Relaxed structures: Fm-3m BaF2(111) on Fm-3m Xe(111)

1 cell of BaF2(111) on 1 of Xe(111), with [1-10] along [10-1]; the film is strained by −0.6% and −0.6% in the plane and +0.6% along its normal. The learned potential PET-MAD placed the film on the substrate, for up to three pairs of terminations. DFT then relaxed up to 6 Å on each side of the interface, with the rest of the substrate held and the rest of the film rigid, and the same atoms of each slab alone.

The interface (6 Ba, 12 F and 6 Xe atoms), relaxed in r2SCAN+rVV10:
24
Lattice="4.3282 0 0 -2.1641 3.7483 0 0 0 56" pbc="T T F"
Xe 2.156 1.24 7.478
Xe -0.012 2.498 11.091
Xe 0 0 14.701
Xe 2.164 1.249 18.235
Xe 0.004 2.399 22.022
Xe 2.202 3.6 25.961
F 0.066 2.242 28.768
Ba 2.23 0.991 29.592
F 2.23 3.489 30.522
F 2.231 0.986 32.243
Ba 2.231 3.484 33.172
F 0.067 2.234 34.081
F 2.231 3.484 35.852
Ba 0.067 2.234 36.754
F 2.231 0.985 37.655
F 0.067 2.234 39.426
Ba 2.231 0.985 40.327
F 2.231 3.484 41.229
F 2.231 0.985 43
Ba 2.227 3.483 43.912
F 0.067 2.236 44.833
F 2.23 3.48 46.564
Ba 0.064 2.229 47.483
F 2.231 0.983 48.324

The strained slab of Fm-3m BaF2(111) alone (6 Ba and 12 F atoms), relaxed in r2SCAN+rVV10:
18
Lattice="4.3282 0 0 -2.1641 3.7483 0 0 0 33.6" pbc="T T F"
F 0.067 2.219 7.016
Ba 2.231 0.97 7.856
F 2.231 3.469 8.777
F 2.23 0.973 10.506
Ba 2.227 3.471 11.428
F 0.067 2.223 12.341
F 2.231 3.473 14.112
Ba 0.066 2.223 15.014
F 2.231 0.974 15.915
F 0.067 2.223 17.686
Ba 2.231 0.974 18.587
F 2.231 3.473 19.489
F 2.231 0.974 21.259
Ba 2.226 3.472 22.172
F 0.067 2.225 23.093
F 2.23 3.469 24.823
Ba 0.064 2.218 25.743
F 2.231 0.972 26.584
